Relaxed structures: P21/c Sr2B2O5(001) on I-42d CuInS2(110)

2 cells of Sr2B2O5(001) on 2 of CuInS2(110), with [100] along [1-10]; the film is strained by +4.0% and +0.7% in the plane and −1.4% along its normal. The learned potential PET-MAD placed the film on the substrate, for up to three pairs of terminations. DFT then relaxed up to 6 Å on each side of the interface, with the rest of the substrate held and the rest of the film rigid, and the same atoms of each slab alone.

The interface (32 B, 24 Cu, 24 In, 80 O, 48 S and 32 Sr atoms), relaxed in r2SCAN+rVV10:
240
Lattice="4.4591 6.3681 0 -9.0945 6.3681 0 0 0 60.48" pbc="T T F"
S 1.046 3.769 7.78
S -1.272 10.137 7.78
S -1.075 0.843 7.904
S -3.393 7.211 7.904
In -5.427 5.997 8.512
In 1.35 5.997 8.512
Cu -0.854 2.984 8.58
Cu -3.172 9.352 8.58
Cu -4.719 3.312 9.762
Cu 2.058 3.312 9.762
S -2.435 3.916 9.849
S -4.753 10.284 9.849
In -9.027 6.399 9.929
In -2.251 6.399 9.929
S -6.765 7.344 10.069
S 0.012 7.344 10.069
S -5.639 4.064 11.754
S 1.138 4.064 11.754
In -1.183 3.179 11.864
Cu -5.688 6.367 11.864
Cu 1.089 6.367 11.864
In -3.501 9.547 11.864
S -3.504 7.072 11.989
S 3.273 7.072 11.989
S -6.908 7.072 13.7
S -0.131 7.072 13.7
Cu 0 0 13.813
In -4.547 3.184 13.813
In 2.229 3.184 13.813
Cu -2.318 6.368 13.813
S -2.231 4.072 13.926
S -4.549 10.441 13.926
S -1.072 0.888 15.644
S -3.39 7.256 15.644
Cu -1.159 3.184 15.757
In -5.706 6.368 15.757
In 1.071 6.368 15.757
Cu -3.477 9.552 15.757
S 1.028 3.888 15.87
S -1.29 10.256 15.87
S -2.36 3.888 17.587
S -4.678 10.256 17.587
In 0 0 17.7
Cu -4.547 3.184 17.7
Cu 2.23 3.184 17.7
In -2.318 6.368 17.7
S -6.778 7.256 17.813
S -0.001 7.257 17.813
S -5.619 4.072 19.531
S 1.157 4.073 19.531
In -1.159 3.184 19.644
Cu -5.706 6.368 19.644
Cu 1.071 6.368 19.644
In -3.477 9.552 19.644
S -3.519 7.072 19.757
S 3.257 7.072 19.757
S -6.908 7.072 21.474
S -0.131 7.072 21.474
Cu 0 0 21.587
In -4.547 3.184 21.587
In 2.23 3.184 21.587
Cu -2.318 6.368 21.587
S -2.231 4.072 21.7
S -4.549 10.441 21.7
S -1.072 0.888 23.418
S -3.39 7.256 23.418
Cu -1.159 3.184 23.531
In -5.706 6.368 23.531
In 1.071 6.368 23.531
Cu -3.477 9.552 23.531
S 1.028 3.888 23.644
S -1.29 10.256 23.644
S -2.377 3.907 25.327
S -4.686 10.254 25.331
Cu -4.557 3.198 25.492
In -9.09 6.365 25.468
In -2.335 6.381 25.498
Cu -6.865 9.541 25.471
S -6.776 7.253 25.592
S -0.019 7.271 25.574
In -1.125 3.211 27.339
S 1.181 4.101 27.302
In -3.402 9.524 27.316
S -5.579 4.103 27.351
Cu 0.983 6.385 27.438
Cu -5.735 6.399 27.461
S 3.17 7.109 27.472
S -3.543 7.072 27.569
Cu -8.842 6.334 28.834
In -6.752 9.475 29.245
S -0.139 6.984 29.315
In 0.026 9.378 29.272
S -4.511 10.508 29.302
S -2.213 4.08 29.369
Cu -2.341 6.378 29.35
S -6.843 7.064 29.357
O 1.634 3.825 31.121
O -5.165 3.703 31.166
O -3.088 6.811 31.261
Sr 1.249 6.491 31.831
O 3.613 6.937 31.796
Sr -3.219 9.741 31.82
Sr -0.879 3.168 31.863
Sr -5.501 6.533 31.882
B 2.444 3.617 32.228
B -4.342 3.539 32.274
B -2.167 6.738 32.257
B -8.753 6.789 32.407
O -5.593 9.156 32.352
O -3.351 2.642 32.45
O -7.927 5.707 32.527
O -1.176 5.833 32.471
O 0.85 1.617 33.07
O -2.381 7.838 33.184
O -4.728 4.456 33.28
O 1.987 4.462 33.286
B 0.494 2.207 34.321
O -0.634 2.974 34.382
B 2.467 5.238 34.381
B -4.324 5.287 34.372
B -2.022 8.429 34.411
O -5.145 6.365 34.506
O 1.659 6.286 34.714
O -2.814 9.482 34.794
Sr -0.808 5.465 34.909
Sr -5.315 8.769 34.919
Sr -3.056 2.398 35.109
Sr -7.562 5.641 35.128
O -5.529 11.249 35.085
O -3.269 4.969 35.156
O -1.003 7.943 35.161
O 1.35 1.947 35.341
O -0.107 4.941 37.162
O -4.654 8.125 37.162
Sr 2.646 5.754 37.269
Sr -1.901 8.938 37.269
O -1.862 1.91 37.409
O -6.409 5.094 37.409
O -3.936 3.077 37.487
O -8.483 6.261 37.487
Sr 0.582 2.491 37.578
Sr -3.966 5.675 37.578
B -2.726 2.75 38.029
B -7.273 5.934 38.029
B -0.397 5.856 38.13
B -4.944 9.04 38.13
O -1.55 6.569 38.259
O -6.097 9.753 38.259
O 0.717 6.041 39.025
O -3.831 9.226 39.025
O -2.43 3.457 39.223
O -6.977 6.641 39.223
O -0.167 2.921 39.989
O -4.714 6.104 39.989
B -1.317 3.639 40.119
B -5.864 6.822 40.119
B 1.011 6.745 40.22
B -3.537 9.929 40.22
Sr 2.253 3.822 40.668
Sr -2.294 7.006 40.668
O 2.217 6.418 40.768
O 0.146 7.587 40.836
O -2.33 9.602 40.768
O -4.401 10.771 40.836
Sr 0.187 0.557 40.979
Sr -4.36 3.741 40.979
O -1.601 4.556 41.086
O -6.148 7.74 41.086
O 1.557 4.24 42.98
O -2.99 7.424 42.98
Sr 1.367 7.074 43.09
Sr -3.18 10.258 43.09
O -0.678 1.555 43.209
O -5.225 4.739 43.209
O -3.464 3.135 43.319
O -8.011 6.319 43.319
Sr -0.993 4.028 43.399
Sr -5.54 7.212 43.399
B 0.381 0.999 43.847
B -4.166 4.183 43.847
B 2.507 4.262 43.955
B -2.041 7.446 43.955
O -1 6.577 44.091
O -5.548 9.761 44.091
O 2.319 5.381 44.843
O -2.228 8.565 44.843
O 0.928 1.515 45.049
O -3.62 4.699 45.049
O -0.302 3.502 45.802
O -4.849 6.686 45.802
B 0.739 2.633 45.938
B -3.809 5.817 45.938
B 2.863 5.898 46.045
B -1.684 9.082 46.045
Sr -0.313 6.055 46.496
Sr -4.86 9.239 46.496
O 2.163 6.95 46.566
O -2.384 10.134 46.566
O -0.629 8.526 46.689
O -5.176 11.71 46.689
Sr -2.67 3.008 46.803
Sr -7.217 6.192 46.803
O 1.687 2.653 46.914
O -2.86 5.837 46.914
O 0.327 5.504 48.754
O -4.221 8.688 48.754
Sr 3.076 6.33 48.942
Sr -1.472 9.514 48.942
O -1.435 2.477 48.972
O -5.982 5.661 48.972
Sr 0.986 3.126 49.199
Sr -3.561 6.31 49.199
O -3.494 3.683 49.254
O -8.041 6.867 49.254
B -2.233 3.327 49.664
B -6.78 6.511 49.664
B 0.042 6.386 49.752
B -4.506 9.57 49.752
O -1.121 7.101 49.879
O -5.668 10.285 49.879
O 1.133 6.508 50.657
O -3.414 9.693 50.657
O -1.8 3.998 50.818
O -6.347 7.182 50.818
O 0.419 3.508 51.723
O -4.128 6.692 51.723
B -0.764 4.193 51.83
B 1.602 7.253 51.807
B -5.311 7.377 51.83
B -2.945 10.437 51.807
O 2.864 6.87 52.148
O -1.683 10.054 52.148
Sr -3.766 4.223 52.31
Sr 2.945 4.297 52.255
Sr -8.314 7.407 52.31
Sr -1.603 7.481 52.255
O 0.787 8.161 52.378
O -3.76 11.345 52.378
O -1.201 5.062 52.76
O -5.748 8.246 52.76

The strained slab of P21/c Sr2B2O5(001) alone (32 B, 80 O and 32 Sr atoms), relaxed in r2SCAN+rVV10:
144
Lattice="4.4591 6.3681 0 -9.0945 6.3681 0 0 0 34.56" pbc="T T F"
O 1.22 3.706 6.553
O -3.328 6.89 6.553
O -1.016 0.786 6.942
O -5.563 3.97 6.942
Sr 1.13 6.413 7.013
Sr -3.417 9.597 7.014
Sr -1.197 3.264 7.062
Sr -5.744 6.448 7.062
O 0.82 8.826 7.155
O -3.727 12.01 7.155
B 0.119 0.329 7.51
B -4.428 3.513 7.509
B 2.185 3.594 7.487
B -2.362 6.778 7.487
O -1.309 5.904 7.595
O -5.856 9.089 7.595
O 2.001 4.626 8.507
O -2.546 7.809 8.506
O 0.661 1.014 8.662
O -3.886 4.198 8.662
O -0.685 2.918 9.435
O -5.232 6.102 9.435
B 0.396 2.083 9.563
B -4.151 5.267 9.563
B 2.493 5.263 9.655
B -2.055 8.447 9.654
Sr -0.766 5.493 10.115
O 1.727 6.328 10.069
Sr -5.314 8.677 10.115
O -2.82 9.512 10.068
O -0.977 7.99 10.341
O -5.524 11.174 10.341
Sr -3.061 2.429 10.377
Sr -7.608 5.613 10.377
O 1.324 2.13 10.559
O -3.223 5.313 10.559
O -0.105 4.971 12.405
O -4.652 8.155 12.405
Sr 2.648 5.784 12.512
Sr -1.899 8.968 12.512
O -1.859 1.94 12.653
O -3.933 3.107 12.73
O -6.407 5.124 12.653
O -8.481 6.291 12.73
Sr 0.584 2.521 12.821
Sr -3.963 5.705 12.821
B -2.723 2.781 13.273
B -7.271 5.965 13.273
B -0.394 5.886 13.374
B -4.941 9.07 13.374
O -1.547 6.599 13.502
O -6.095 9.784 13.502
O 0.719 6.072 14.268
O -3.828 9.256 14.268
O -2.428 3.487 14.466
O -6.975 6.671 14.466
O -0.164 2.951 15.232
O -4.711 6.135 15.232
B -1.315 3.669 15.362
B -5.862 6.853 15.362
B 1.013 6.775 15.463
B -3.534 9.959 15.463
Sr 2.255 3.853 15.912
Sr -2.292 7.037 15.912
O 2.22 6.448 16.012
O -2.328 9.632 16.012
O 0.148 7.617 16.079
O -4.399 10.801 16.079
Sr 0.189 0.587 16.222
Sr -4.358 3.771 16.222
O -1.598 4.586 16.33
O -6.146 7.77 16.33
O 1.559 4.27 18.224
O -2.988 7.454 18.224
Sr 1.37 7.104 18.334
Sr -3.178 10.288 18.334
O -0.676 1.585 18.453
O -5.223 4.769 18.453
O -3.462 3.166 18.562
Sr -0.991 4.059 18.643
O -8.009 6.35 18.562
Sr -5.538 7.243 18.643
B 0.383 1.03 19.09
B -4.164 4.214 19.09
B 2.509 4.292 19.198
B -2.038 7.476 19.198
O -0.998 6.607 19.334
O -5.545 9.791 19.334
O 2.321 5.411 20.087
O -2.226 8.595 20.087
O 0.93 1.545 20.293
O -3.617 4.729 20.293
O -0.299 3.532 21.046
O -4.847 6.716 21.046
B 0.741 2.663 21.181
B -3.806 5.847 21.181
B 2.866 5.928 21.288
B -1.682 9.112 21.288
Sr -0.311 6.085 21.739
Sr -4.858 9.269 21.739
O 2.165 6.98 21.81
O -2.382 10.164 21.81
O -0.627 8.556 21.932
O -5.174 11.74 21.932
Sr -2.667 3.038 22.046
Sr -7.215 6.223 22.046
O 1.689 2.683 22.158
O -2.858 5.867 22.158
O 0.329 5.534 23.997
O -4.218 8.719 23.997
O -1.432 2.507 24.216
O -5.98 5.691 24.216
Sr 3.078 6.36 24.185
Sr -1.469 9.544 24.185
Sr 0.988 3.156 24.442
Sr -3.559 6.34 24.442
O -3.492 3.714 24.498
O -8.039 6.898 24.498
B -2.23 3.358 24.907
B -6.778 6.542 24.907
B 0.044 6.416 24.995
B -4.503 9.6 24.995
O -1.119 7.131 25.122
O -5.666 10.315 25.122
O 1.135 6.539 25.901
O -3.412 9.723 25.901
O -1.797 4.028 26.061
O -6.344 7.212 26.061
O 0.421 3.538 26.966
O -4.126 6.722 26.966
B -0.762 4.223 27.073
B 1.604 7.283 27.051
B -5.309 7.408 27.073
B -2.943 10.467 27.051
O 2.866 6.9 27.392
O -1.681 10.084 27.392
Sr 2.947 4.327 27.498
Sr -1.6 7.511 27.498
Sr -3.764 4.253 27.553
Sr -8.311 7.437 27.553
O 0.79 8.191 27.621
O -3.758 11.376 27.621
O -1.198 5.092 28.004
O -5.746 8.277 28.004
